Relaxed point defects in Y2SiO5 (C2/c)

Each is one defect in a periodic cell, named by the atoms that it adds and removes. Nearby atoms may have rearranged, and its site needn't be the most stable one. Unless it was free, the lattice is the bulk crystal's, which may come from another functional.

B in place of one Si atom (BO60Si11Y24, atomic moments summing to 0.8 μB), loosely relaxed in r2SCAN:
96
Lattice="-5.5571 0 8.8217 -7.2155 10.1085 -0.0011 -7.2155 -10.1085 -0.0011" pbc="T T T"
Y -7.907 -1.753 0.313
Y -7.936 5.014 0.308
Y -7.876 -8.429 0.379
O -3.197 -2.901 0.551
O -10.505 0.49 0.568
O -3.289 3.849 0.579
O -8.05 -4.025 0.889
O -8.078 2.712 0.923
O -8.014 9.464 0.924
O -6.691 6.685 1.227
O -6.697 -0.041 1.255
O -6.73 -6.723 1.376
Y -2.93 -0.814 1.45
O -5.233 -4.303 1.531
Y -10.177 -4.19 1.459
O -12.462 -1.023 1.547
Y -10.197 2.558 1.456
O -9.906 -1.897 1.623
O -2.72 1.454 1.586
O -5.275 2.375 1.579
O -9.94 4.809 1.589
Si -10.913 -0.599 1.704
Si -3.709 2.763 1.718
Si -10.883 6.154 1.699
Si -6.292 -0.643 2.718
B -13.637 2.75 2.659
Si -6.307 6.135 2.714
O -7.239 -1.986 2.83
O -14.447 1.518 2.772
O -11.955 -4.343 2.876
Y -7.024 -4.306 2.914
O -4.717 -0.978 2.868
O -12.18 2.465 2.898
O -7.28 4.807 2.861
Y -14.217 -0.746 2.976
Y -7.068 2.521 2.981
O -10.522 -6.756 3.184
O -10.565 0.048 3.165
O -10.48 6.739 3.168
O -9.145 -4.033 3.505
O -9.23 2.726 3.508
O -9.136 9.506 3.507
O -13.964 -2.874 3.83
O -13.824 3.675 3.788
O -6.771 0.423 3.859
Y -9.236 -8.442 4.087
Y -9.246 -1.72 4.101
Y -9.273 5.027 4.124
Y -10.709 -5.014 4.716
Y -10.679 8.489 4.71
Y -10.737 1.702 4.771
O -6.089 -3.905 4.961
O -13.206 -0.46 5.004
O -6.067 2.868 4.991
O -10.815 -9.446 5.311
O -10.805 -2.718 5.307
O -10.831 3.999 5.325
O -9.421 -6.699 5.633
O -9.464 0.031 5.659
O -9.478 6.752 5.661
Y -12.949 -2.567 5.852
O -5.479 -1.481 5.945
Y -5.743 0.799 5.88
Y -12.964 4.153 5.872
O -12.715 -4.83 5.965
O -8.028 -2.376 5.956
O -15.238 0.986 5.958
O -8.041 4.345 5.985
Si -13.689 -6.146 6.127
Si -6.468 -2.791 6.091
Si -13.683 0.596 6.147
O -12.694 1.909 6.063
Si -9.076 -6.122 7.119
Si -16.293 -2.758 7.123
Si -9.069 0.614 7.137
O -10.057 -4.808 7.231
O -17.261 -1.432 7.232
O -14.726 -2.391 7.275
O -7.507 0.982 7.309
O -10.052 1.932 7.253
O -14.73 4.355 7.296
Y -9.811 -2.542 7.374
Y -17.038 0.833 7.356
Y -9.827 4.205 7.391
O -13.27 -6.721 7.598
O -13.316 0.008 7.621
O -13.28 6.746 7.565
O -11.94 -9.483 7.923
O -11.938 -2.749 7.905
O -11.957 3.994 7.927
O -16.748 -3.815 8.275
O -9.532 -0.464 8.269
O -16.762 2.919 8.256
Y -12.058 1.708 8.541
Y -12.048 8.439 8.524
Y -12.032 -5.062 8.559

B in place of one Si atom (BO60Si11Y24, charge +2, atomic moments summing to 0.9 μB), loosely relaxed in r2SCAN:
96
Lattice="-5.5571 0 8.8217 -7.2155 10.1085 -0.0011 -7.2155 -10.1085 -0.0011" pbc="T T T"
Y -7.929 -1.58 0.248
Y -7.943 -8.528 0.302
Y -7.93 4.992 0.346
O -10.448 0.483 0.532
O -3.349 -2.894 0.576
O -3.339 3.876 0.589
O -8.125 -4.447 0.722
O -8.067 2.702 0.932
O -8.013 9.469 0.909
O -7.783 -5.691 1.298
O -6.685 -0.001 1.253
O -6.681 6.699 1.263
O -5.295 -4.472 1.515
Y -10.366 -4.175 1.506
O -9.861 -1.929 1.527
O -12.413 -1.037 1.542
Y -2.951 -0.825 1.471
Y -10.204 2.553 1.482
O -2.701 1.466 1.59
O -5.264 2.357 1.603
O -9.949 4.813 1.586
Si -10.859 -0.611 1.672
Si -3.706 2.769 1.727
Si -10.952 6.109 1.706
O -7.215 -2.034 2.698
Si -6.292 -0.659 2.697
O -14.374 1.635 2.652
Si -6.347 6.124 2.748
O -4.72 -0.963 2.893
Y -14.197 -0.793 2.945
O -12.074 2.315 2.898
O -7.29 4.786 2.858
O -11.992 -4.335 2.952
Y -7.066 2.487 2.988
Y -6.963 -4.284 3.067
O -10.454 -0.013 3.138
B -13.409 2.543 3.1
O -10.516 -6.729 3.185
O -10.59 6.697 3.187
O -9.129 -3.988 3.431
O -9.203 2.727 3.508
O -9.11 9.512 3.498
O -13.828 3.661 3.786
O -14.02 -2.889 3.86
O -6.845 0.338 3.867
Y -9.258 -8.433 4.083
Y -9.205 -1.694 4.089
Y -9.274 5.016 4.124
Y -10.644 -5.002 4.726
Y -10.695 1.699 4.745
Y -10.653 8.477 4.726
O -6.078 -3.926 5.027
O -13.233 -0.474 4.973
O -6.049 2.829 4.998
O -10.807 -9.447 5.301
O -10.8 -2.699 5.301
O -10.805 4.003 5.336
O -9.437 -6.733 5.665
O -9.48 -0.012 5.702
O -9.452 6.743 5.672
Y -12.951 -2.585 5.832
Y -5.735 0.748 5.842
O -8.004 -2.364 5.95
O -15.229 1.007 5.944
Y -12.921 4.133 5.907
O -12.636 -4.872 6.003
O -5.439 -1.516 5.985
O -12.677 1.906 5.989
O -7.978 4.342 6.016
Si -13.64 -6.188 6.143
Si -6.458 -2.797 6.145
Si -13.674 0.609 6.107
Si -9.048 -6.127 7.126
O -9.934 -4.734 7.144
Si -16.274 -2.746 7.128
Si -9.071 0.632 7.148
O -17.222 -1.406 7.217
O -10.033 1.955 7.236
O -14.697 -2.416 7.302
Y -9.797 -2.446 7.339
Y -17.039 0.861 7.348
O -7.497 0.982 7.299
O -14.698 4.258 7.336
Y -9.795 4.225 7.37
O -13.157 -6.764 7.613
O -13.272 0.037 7.583
O -13.309 6.738 7.621
O -11.942 -9.498 7.916
O -11.932 3.999 7.942
O -11.965 -2.786 7.961
Y -11.831 -5.024 8.319
O -16.766 -3.785 8.285
O -9.527 -0.42 8.306
O -16.897 3.016 8.292
Y -12.019 1.749 8.546
Y -12.002 8.42 8.517

B in place of one Si atom (BO120Si23Y48, charge -1), relaxed in r2SCAN:
192
Lattice="1.6584 10.1085 8.8229 -1.6584 10.1085 -8.8229 -14.431 0 -0.0022" pbc="T T T"
O -12.154 10.598 -8.269
O -2.458 9.456 -7.901
O -8.366 10.093 -7.579
Y -4.58 9.304 -7.368
O -14.114 9.067 -7.299
O -4.365 11.571 -7.237
Si -12.567 9.499 -7.144
Si -7.953 9.503 -6.114
O -1.65 11.603 -6.069
B -15.211 12.862 -6.081
O -8.923 8.178 -5.997
O -6.385 9.142 -5.959
O -13.776 12.527 -5.962
Y -1.423 9.375 -5.858
Y -8.767 12.638 -5.869
O -4.939 6.738 -5.65
O -12.198 10.09 -5.67
O -4.952 13.469 -5.644
O -10.824 6.116 -5.326
O -3.564 9.512 -5.315
O -10.899 12.842 -5.322
O -1.182 7.233 -4.993
O -8.421 10.566 -4.971
O -1.235 13.739 -4.956
Y -10.931 8.413 -4.717
Y -3.587 11.839 -4.739
Y -12.486 11.831 -4.157
Y -12.371 5.105 -4.115
Y -5.113 8.51 -4.115
Y -5.173 15.196 -4.107
O -7.703 6.275 -3.857
O -7.718 13.023 -3.865
O -14.866 9.644 -3.816
O -5.268 4.019 -3.498
O -12.48 7.393 -3.515
O -5.23 10.792 -3.521
O -12.522 14.125 -3.504
O -3.912 6.772 -3.173
O -11.174 10.155 -3.183
O -3.934 13.507 -3.145
Y -7.4 4.205 -2.958
Y -14.621 7.539 -2.96
Y -7.368 10.95 -2.983
Y -14.676 14.23 -3.003
O -14.366 5.273 -2.861
O -9.683 7.761 -2.869
O -9.714 14.472 -2.86
O -2.474 4.357 -2.826
O -7.133 8.674 -2.847
O -2.451 11.102 -2.844
O -7.171 15.413 -2.831
Si -0.911 3.961 -2.68
Si -8.121 7.364 -2.72
Si -0.901 10.691 -2.659
O -14.345 12 -2.737
Si -8.15 14.092 -2.715
Si -10.753 3.988 -1.711
Si -3.526 7.356 -1.699
Si -10.747 10.739 -1.72
Si -3.542 14.103 -1.68
Si -10.745 17.462 -1.704
O -4.517 1.93 -1.57
O -11.71 5.317 -1.6
O -4.487 8.688 -1.589
O -9.174 11.097 -1.577
O -4.51 15.425 -1.566
O -9.179 17.834 -1.554
O -9.188 4.349 -1.546
Y -11.479 7.578 -1.457
O -1.959 7.71 -1.536
Y -4.255 10.958 -1.467
O -11.708 12.057 -1.547
Y -11.518 14.313 -1.457
O -1.978 14.465 -1.531
Y -4.271 4.196 -1.439
Y -4.254 17.695 -1.449
O -7.727 6.762 -1.254
O -7.733 13.5 -1.251
O -0.511 16.844 -1.255
O -0.493 3.393 -1.204
O -0.534 10.092 -1.192
O -6.409 4.01 -0.894
O -13.599 7.355 -0.91
O -6.387 10.754 -0.915
O -13.626 14.094 -0.9
O -6.389 17.493 -0.91
O -11.244 2.934 -0.569
O -4.003 6.292 -0.561
O -11.181 9.659 -0.573
O -11.199 16.4 -0.557
O -3.991 13.032 -0.539
Y -6.528 1.736 -0.285
Y -6.487 8.458 -0.308
Y -13.707 11.811 -0.288
Y -6.495 15.203 -0.305
Y -13.715 18.543 -0.302
Y -13.678 5.048 -0.249
Y -7.969 5.008 0.314
Y -0.696 8.339 0.335
Y -7.938 11.759 0.285
Y -0.718 15.108 0.297
Y -7.929 18.498 0.299
Y -0.624 1.7 0.425
O -10.434 7.224 0.549
O -3.305 3.845 0.575
O -3.276 10.587 0.572
O -10.485 13.962 0.559
O -3.239 17.323 0.561
O -8.104 2.727 0.912
O -0.854 6.058 0.887
O -8.039 9.475 0.897
O -0.833 12.816 0.93
O -8.044 16.205 0.899
O -6.725 6.72 1.249
O -6.701 13.46 1.243
O -13.909 16.784 1.221
O -13.913 10.064 1.263
O -13.923 3.441 1.435
Y -10.178 9.302 1.444
Y -10.182 16.036 1.444
Y -10.329 2.58 1.488
O -12.466 5.832 1.547
Y -2.981 5.915 1.452
Y -2.964 12.655 1.466
O -5.247 15.871 1.55
O -5.278 2.37 1.58
O -9.961 4.828 1.582
O -2.713 8.18 1.583
O -5.252 9.107 1.558
O -9.928 11.567 1.568
O -12.472 12.485 1.567
O -2.715 14.924 1.595
O -9.908 18.307 1.56
Si -3.711 2.758 1.721
Si -10.903 6.172 1.702
Si -3.688 9.5 1.711
Si -10.911 12.882 1.698
Si -3.682 16.253 1.706
Si -6.329 6.125 2.716
Si -13.525 9.446 2.725
Si -6.307 12.868 2.713
Si -13.522 16.242 2.709
O -7.309 4.807 2.837
O -0.04 8.104 2.82
O -7.283 11.55 2.832
O -4.766 5.746 2.871
Y 0.154 5.668 2.926
O -11.946 9.123 2.867
O -4.746 12.484 2.878
O -0.052 14.911 2.869
O -11.953 15.869 2.862
Y -7.04 9.283 2.956
Y 0.175 12.623 2.984
Y -7.037 16.024 2.955
O -10.482 6.752 3.166
O -3.282 10.081 3.182
O -10.509 13.469 3.167
O -1.965 6.068 3.501
O -9.166 9.488 3.5
O -1.956 12.833 3.526
O -6.762 7.205 3.857
O 0.44 10.518 3.871
O -6.751 13.945 3.852
Y -9.311 5.015 4.116
Y -2.013 8.361 4.101
Y -9.284 11.762 4.104
Y -2.05 15.133 4.12
Y -10.71 8.475 4.713
Y -3.495 11.816 4.733
O -13.313 6.198 4.949
O -6.028 9.651 4.968
O -13.28 12.967 5.01
O -3.602 7.384 5.312
O -10.841 10.759 5.315
O -9.481 13.502 5.644
O -9.493 6.756 5.657
O -2.248 10.124 5.681
Y -5.733 7.571 5.858
Y -12.99 10.895 5.9
O -0.816 7.717 5.97
O -12.708 8.619 5.956
O -8.039 11.101 5.954
O -5.503 12.044 5.992
Si 0.742 7.299 6.091
Si -6.475 10.723 6.11
O -10.054 8.679 7.232
Si -1.862 10.729 7.152
O -0.303 11.108 7.332
Y -9.831 10.944 7.364
O -6.079 10.13 7.578
O -11.943 10.739 7.928
O -2.319 9.652 8.288

Fe in place of one Si atom (FeO60Si11Y24, charge -2, atomic moments summing to 3.8 μB), loosely relaxed in r2SCAN:
96
Lattice="-5.5571 0 8.8217 -7.2155 10.1085 -0.0011 -7.2155 -10.1085 -0.0011" pbc="T T T"
Y -7.936 -1.717 0.312
Y -7.913 4.996 0.298
Y -7.846 -8.35 0.445
O -3.237 -2.877 0.542
O -3.295 3.886 0.536
O -10.458 0.48 0.555
O -8.106 -3.925 0.831
O -7.988 2.715 0.89
O -8.047 9.371 0.87
O -6.675 6.695 1.223
O -7.062 -6.407 1.321
O -6.716 0.004 1.282
Y -10.204 -4.156 1.414
Y -2.943 -0.789 1.439
Y -10.137 2.563 1.443
O -5.238 -4.321 1.529
O -9.937 -1.922 1.521
O -12.456 -0.993 1.543
O -2.723 1.469 1.494
O -5.233 2.385 1.535
O -9.906 4.837 1.563
Si -10.895 -0.599 1.698
Si -3.674 2.784 1.674
Si -10.894 6.156 1.686
Si -6.31 -0.66 2.723
O -14.663 1.299 2.705
Si -6.304 6.116 2.703
O -7.268 -1.989 2.797
O -4.737 -1.004 2.843
O -7.253 4.78 2.806
Y -7.105 -4.484 2.887
O -11.954 -4.352 2.869
Y -14.279 -0.812 2.929
O -11.672 2.303 2.877
Y -6.997 2.485 2.943
Fe -13.427 2.809 2.942
O -10.486 -6.747 3.146
O -10.45 -0.093 3.185
O -10.472 6.73 3.153
O -9.206 -4.003 3.458
O -9.064 2.738 3.532
O -9.192 9.453 3.498
O -13.99 -2.935 3.844
O -6.74 0.403 3.888
Y -9.144 -8.372 4.103
Y -9.21 -1.762 4.089
Y -9.255 5.015 4.082
O -7.242 -6.304 4.222
Y -10.701 -5.022 4.704
Y -10.645 1.728 4.691
Y -10.716 8.486 4.695
O -6.011 -3.856 4.898
O -6.028 2.891 4.939
O -13.256 -0.475 4.967
O -10.814 -9.446 5.312
O -10.805 -2.729 5.304
O -10.824 4.036 5.292
O -9.481 6.76 5.638
O -9.43 -0.008 5.682
O -9.641 -6.782 5.767
Y -12.944 -2.546 5.838
Y -13.019 4.176 5.836
O -12.708 -4.809 5.941
Y -5.723 0.84 5.912
O -8.012 -2.434 5.962
O -5.495 -1.453 5.993
O -15.209 1.025 5.988
O -12.651 1.905 6.002
O -8.016 4.362 5.963
Si -13.666 -6.139 6.082
Si -6.439 -2.805 6.063
Si -13.654 0.607 6.115
Si -16.298 -2.732 7.092
Si -9.05 0.623 7.14
Si -9.143 -6.124 7.174
O -14.731 -2.375 7.241
O -17.254 -1.402 7.204
O -10.007 1.959 7.229
O -10.054 -4.766 7.254
Y -17.044 0.878 7.345
O -7.489 0.971 7.33
Y -9.839 4.232 7.332
O -14.777 4.3 7.317
Y -9.819 -2.509 7.362
O -13.226 -6.753 7.522
O -13.234 6.686 7.52
O -13.262 0.014 7.582
O -11.947 -2.694 7.887
O -11.945 3.985 7.908
O -11.926 -9.459 7.955
O -16.78 -3.79 8.233
O -9.573 -0.428 8.276
O -16.828 2.948 8.34
Y -12.085 -5.01 8.534
Y -12.003 1.707 8.504
Y -12.038 8.448 8.501

Fe in place of one Si atom (FeO60Si11Y24, atomic moments summing to 3.8 μB), loosely relaxed in r2SCAN:
96
Lattice="-5.5571 0 8.8217 -7.2155 10.1085 -0.0011 -7.2155 -10.1085 -0.0011" pbc="T T T"
Y -7.984 -8.482 0.31
Y -7.954 -1.687 0.293
Y -7.935 5.013 0.314
O -3.251 -2.947 0.54
O -10.439 0.446 0.547
O -3.226 3.819 0.561
O -8.054 -3.918 0.872
O -8.033 2.724 0.904
O -8.071 9.405 0.868
O -7.125 -6.545 1.31
O -6.715 0.007 1.258
O -6.699 6.729 1.253
Y -10.161 -4.202 1.445
O -5.251 -4.422 1.517
O -12.461 -0.99 1.536
Y -2.971 -0.869 1.452
O -5.254 2.397 1.536
Y -10.132 2.51 1.467
O -9.933 -1.936 1.589
O -2.752 1.404 1.572
O -9.92 4.782 1.592
Si -10.899 -0.612 1.7
Si -3.687 2.75 1.701
Si -10.908 6.093 1.687
Si -6.311 -0.601 2.719
O -14.556 1.327 2.66
Fe -13.535 2.821 2.679
Si -6.294 6.114 2.711
O -7.29 -1.916 2.831
O -7.275 4.799 2.818
O -11.948 -4.377 2.858
Y -7.039 -4.186 2.929
O -4.753 -1 2.862
Y -14.263 -0.881 2.92
O -11.867 2.356 2.941
Y -7.013 2.533 2.957
O -10.52 6.706 3.149
O -10.497 -6.781 3.171
O -10.484 -0.011 3.16
O -9.165 -4.027 3.495
O -9.136 2.721 3.523
O -9.176 9.434 3.503
O -13.952 -2.934 3.864
O -6.736 0.465 3.874
O -13.967 3.953 3.965
Y -9.277 -8.495 4.095
Y -9.273 -1.731 4.098
Y -9.264 5.016 4.108
Y -10.707 -5.035 4.713
Y -10.737 8.445 4.711
Y -10.684 1.721 4.753
O -5.966 -3.771 4.933
O -13.235 -0.434 4.93
O -5.991 2.935 4.945
O -10.82 -9.476 5.316
O -10.817 -2.737 5.305
O -10.793 4.018 5.34
O -9.476 6.757 5.643
O -9.503 -6.755 5.683
O -9.483 -0.016 5.669
Y -12.941 -2.507 5.853
O -8.018 -2.398 5.949
Y -5.724 0.863 5.882
O -15.237 0.997 5.938
Y -12.914 4.262 5.906
O -12.71 -4.787 6.006
O -5.498 -1.408 6.032
O -12.702 1.959 6.004
O -8.015 4.351 5.962
Si -13.664 -6.125 6.102
Si -6.449 -2.748 6.1
Si -13.67 0.63 6.088
Si -9.095 -6.139 7.141
Si -16.291 -2.755 7.107
Si -9.085 0.59 7.13
O -10.065 -4.811 7.234
O -17.268 -1.436 7.225
O -10.051 1.919 7.238
O -14.731 -2.366 7.254
O -7.525 0.976 7.276
O -14.743 4.343 7.29
Y -9.802 -2.545 7.352
Y -17.021 0.839 7.364
Y -9.788 4.196 7.384
O -13.267 0.018 7.548
O -13.254 6.719 7.547
O -13.243 -6.744 7.552
O -11.934 -9.449 7.936
O -11.939 -2.699 7.904
O -11.92 4.017 7.945
O -16.727 -3.827 8.255
O -9.535 -0.477 8.273
O -16.761 2.913 8.303
Y -12.097 -4.951 8.481
Y -12.048 1.727 8.512
Y -12.044 8.458 8.503

Fe in place of one Si atom (FeO60Si11Y24, charge +2, atomic moments summing to 1.9 μB), loosely relaxed in r2SCAN:
96
Lattice="-5.5571 0 8.8217 -7.2155 10.1085 -0.0011 -7.2155 -10.1085 -0.0011" pbc="T T T"
Y -8.006 -8.524 0.215
Y -7.965 -1.673 0.287
Y -7.922 5.044 0.328
O -10.407 0.44 0.531
O -3.27 -2.92 0.557
O -3.223 3.826 0.563
O -8.029 -3.978 0.905
O -7.982 2.726 0.902
O -8.064 9.468 0.892
O -6.774 -6.749 1.248
O -6.693 -0.008 1.227
O -6.73 6.799 1.314
Y -10.041 2.511 1.392
O -5.255 -4.43 1.544
Y -10.167 -4.194 1.465
O -12.478 -0.927 1.528
Y -2.986 -0.847 1.465
O -2.687 1.439 1.607
O -5.226 2.362 1.555
O -9.914 4.792 1.578
O -9.943 -1.909 1.651
Si -10.911 -0.58 1.702
Si -3.668 2.762 1.714
Si -10.908 6.1 1.692
Si -6.305 -0.584 2.701
Fe -13.563 2.755 2.722
Si -6.297 6.108 2.735
O -7.298 -1.892 2.82
O -14.514 1.383 2.804
O -11.956 2.457 2.843
O -7.271 4.792 2.794
O -11.949 -4.359 2.87
Y -7.021 -4.066 2.938
Y -14.274 -1.009 2.926
O -4.752 -0.986 2.879
Y -6.987 2.559 2.982
O -10.496 -6.752 3.181
O -10.541 0.084 3.152
O -10.522 6.705 3.161
O -9.137 -4.015 3.506
O -9.166 2.733 3.478
O -9.154 9.46 3.505
O -6.763 0.48 3.842
O -13.99 -2.984 3.916
O -14.085 3.827 3.872
Y -9.36 -8.492 4.149
Y -9.3 -1.707 4.099
Y -9.256 5.027 4.113
Y -10.694 -5.007 4.729
Y -10.713 8.432 4.721
Y -10.632 1.732 4.79
O -13.299 -0.462 4.9
O -6.033 -3.881 4.968
O -5.985 2.911 5.006
O -10.835 -9.492 5.325
O -10.824 -2.714 5.311
O -10.813 4.006 5.313
O -9.478 -6.733 5.679
O -9.471 -0.007 5.662
O -9.49 6.734 5.678
Y -5.744 0.796 5.831
Y -12.949 -2.503 5.872
O -8.021 -2.392 5.939
O -12.722 1.949 5.874
O -12.695 -4.792 6.036
O -5.486 -1.472 5.981
O -15.255 1.004 5.95
Y -12.907 4.214 5.971
O -8.011 4.343 5.958
Si -13.661 -6.126 6.143
Si -6.466 -2.787 6.106
Si -13.687 0.621 6.058
Si -9.086 -6.134 7.149
Si -16.3 -2.754 7.133
Si -9.085 0.604 7.122
O -10.031 -4.786 7.233
O -17.279 -1.436 7.236
O -7.522 0.992 7.249
O -10.048 1.936 7.203
O -14.739 -2.363 7.283
O -14.729 4.316 7.324
Y -9.786 -2.515 7.35
Y -17.035 0.832 7.38
Y -9.771 4.224 7.378
O -13.237 0.034 7.516
O -13.277 -6.688 7.635
O -13.27 6.724 7.571
O -11.964 -9.475 7.902
O -11.934 -2.689 7.918
O -11.914 4.017 7.932
O -16.742 -3.814 8.291
O -9.529 -0.438 8.283
O -16.776 2.914 8.298
Y -12.046 -4.89 8.439
Y -12.002 1.697 8.525
Y -12.046 8.461 8.499

Fe in place of one Si atom (FeO60Si11Y24, charge -4, atomic moments summing to 2.2 μB), loosely relaxed in r2SCAN:
96
Lattice="-5.5571 0 8.8217 -7.2155 10.1085 -0.0011 -7.2155 -10.1085 -0.0011" pbc="T T T"
Y -7.941 4.995 0.217
Y -7.906 -1.736 0.332
Y -7.8 -8.299 0.472
O -3.168 -2.835 0.531
O -10.46 0.513 0.545
O -3.311 3.905 0.563
O -8.096 -3.936 0.801
O -8.054 2.732 0.9
O -7.994 9.39 0.882
O -6.676 6.65 1.203
O -7.023 -6.374 1.313
O -6.701 0.024 1.293
O -5.248 -4.163 1.418
Y -10.182 -4.141 1.409
O -9.92 -1.923 1.402
O -12.41 -1.033 1.546
Y -2.878 -0.769 1.465
O -2.719 1.498 1.489
Y -10.265 2.616 1.468
O -9.927 4.879 1.538
O -5.259 2.414 1.587
Si -10.851 -0.594 1.675
Si -3.692 2.796 1.694
Si -10.897 6.209 1.66
O -14.604 1.352 2.638
Si -6.293 -0.638 2.729
Si -6.313 6.118 2.699
O -7.232 -1.978 2.786
O -11.765 1.832 2.756
Y -7.046 -4.596 2.874
O -11.959 -4.358 2.856
O -4.71 -0.941 2.853
Y -14.197 -0.71 2.938
Y -7.088 2.497 2.943
O -7.281 4.8 2.875
Fe -13.219 2.882 3.082
O -10.495 6.775 3.137
O -10.493 -6.727 3.156
O -10.337 -0.199 3.174
O -9.196 -3.979 3.442
O -9.177 2.75 3.505
O -9.12 9.463 3.503
O -13.943 -2.879 3.811
O -6.76 0.41 3.896
Y -8.971 -8.195 4.083
Y -9.144 -1.789 4.115
Y -9.332 5.012 4.088
O -7.504 -6.4 4.174
Y -10.776 1.684 4.639
Y -10.682 -5 4.686
Y -10.67 8.555 4.698
O -6.072 -3.887 4.936
O -6.074 2.881 4.926
O -13.208 -0.449 5.023
O -10.798 -9.424 5.315
O -10.788 -2.732 5.299
O -10.77 3.998 5.356
Y -13.031 4.052 5.629
O -9.489 6.786 5.619
O -9.505 -0.005 5.736
O -9.715 -6.772 5.793
Y -12.928 -2.554 5.822
O -12.703 -4.815 5.907
Y -5.706 0.847 5.909
O -7.996 -2.388 6.003
O -5.473 -1.457 5.956
O -15.179 1.053 6.003
O -8.022 4.388 5.968
Si -13.679 -6.132 6.064
Si -6.429 -2.803 6.081
Si -13.644 0.593 6.195
O -12.6 1.849 6.21
Si -16.287 -2.731 7.079
Si -9.152 -6.095 7.161
O -14.713 -2.412 7.21
O -17.218 -1.38 7.197
Si -9.06 0.636 7.173
O -10.038 -4.724 7.252
Y -17.039 0.912 7.325
O -7.484 0.957 7.311
Y -9.864 4.218 7.348
O -14.784 4.307 7.25
Y -9.815 -2.474 7.373
O -9.99 1.967 7.362
O -13.22 -6.749 7.497
O -13.238 6.767 7.564
O -13.33 -0.026 7.661
O -11.942 -2.676 7.857
O -11.948 3.991 7.927
O -11.913 -9.447 7.955
O -16.788 -3.779 8.219
O -9.537 -0.431 8.32
O -16.852 2.986 8.328
Y -12.073 -5.011 8.515
Y -12.039 1.737 8.528
Y -11.999 8.451 8.519

Fe in place of one Si atom (FeO60Si11Y24, charge -3, atomic moments summing to 3 μB), loosely relaxed in r2SCAN:
96
Lattice="-5.5571 0 8.8217 -7.2155 10.1085 -0.0011 -7.2155 -10.1085 -0.0011" pbc="T T T"
Y -7.92 4.994 0.242
Y -7.923 -1.732 0.328
Y -7.799 -8.333 0.48
O -3.214 -2.85 0.547
O -10.451 0.481 0.54
O -3.305 3.903 0.539
O -8.1 -3.938 0.83
O -7.982 2.717 0.885
O -8.024 9.388 0.869
O -6.676 6.673 1.212
O -7.032 -6.399 1.342
O -6.697 0.003 1.276
Y -10.197 -4.151 1.415
Y -2.916 -0.766 1.441
Y -10.142 2.571 1.427
O -5.245 -4.252 1.481
O -9.927 -1.925 1.491
O -12.44 -1.011 1.535
O -2.704 1.493 1.485
O -5.232 2.387 1.539
O -9.915 4.85 1.543
Si -10.881 -0.599 1.682
Si -3.674 2.793 1.672
Si -10.896 6.175 1.677
Si -6.298 -0.657 2.719
O -14.617 1.316 2.7
Si -6.306 6.116 2.7
O -7.257 -1.983 2.793
O -4.722 -0.989 2.839
O -11.698 2.163 2.783
O -7.256 4.783 2.829
Y -7.083 -4.575 2.888
O -11.954 -4.349 2.867
Y -14.254 -0.775 2.93
Y -7.008 2.493 2.941
O -10.502 -6.73 3.144
Fe -13.34 2.894 3.114
O -10.428 -0.126 3.177
O -10.488 6.727 3.157
O -9.203 -3.996 3.455
O -9.083 2.739 3.509
O -9.165 9.444 3.486
O -13.976 -2.919 3.833
O -6.733 0.409 3.879
Y -9.054 -8.265 4.099
Y -9.196 -1.769 4.09
Y -9.273 5.009 4.084
O -7.505 -6.439 4.245
Y -10.695 1.735 4.645
Y -10.69 -5.016 4.702
Y -10.689 8.514 4.69
O -6.084 -3.902 4.93
O -6.043 2.883 4.945
O -13.245 -0.481 4.992
O -10.807 -9.446 5.307
O -10.803 -2.728 5.304
O -10.783 4.012 5.306
O -9.483 6.766 5.637
O -9.458 0.016 5.68
Y -13.059 4.086 5.718
O -9.732 -6.805 5.817
Y -12.941 -2.56 5.838
O -12.7 -4.818 5.932
Y -5.718 0.832 5.902
O -8.02 -2.398 5.976
O -5.488 -1.473 5.958
O -15.195 1.024 6.006
O -8.01 4.375 5.969
Si -13.667 -6.141 6.088
Si -6.454 -2.81 6.072
O -12.623 1.854 6.096
Si -13.651 0.579 6.155
Si -16.298 -2.729 7.091
Si -9.049 0.637 7.136
Si -9.167 -6.12 7.183
O -14.727 -2.397 7.239
O -17.241 -1.389 7.197
O -10.047 -4.745 7.262
Y -17.05 0.902 7.327
O -7.481 0.96 7.315
O -9.991 1.973 7.274
Y -9.859 4.236 7.324
O -14.797 4.283 7.289
Y -9.825 -2.496 7.369
O -13.226 -6.749 7.53
O -13.285 -0.024 7.619
O -13.265 6.741 7.553
O -11.923 -9.462 7.946
O -11.948 -2.695 7.882
O -11.955 3.989 7.884
O -16.796 -3.776 8.235
O -9.562 -0.421 8.276
O -16.854 2.966 8.359
Y -12.076 -5.017 8.536
Y -12.003 1.708 8.494
Y -12.023 8.451 8.507
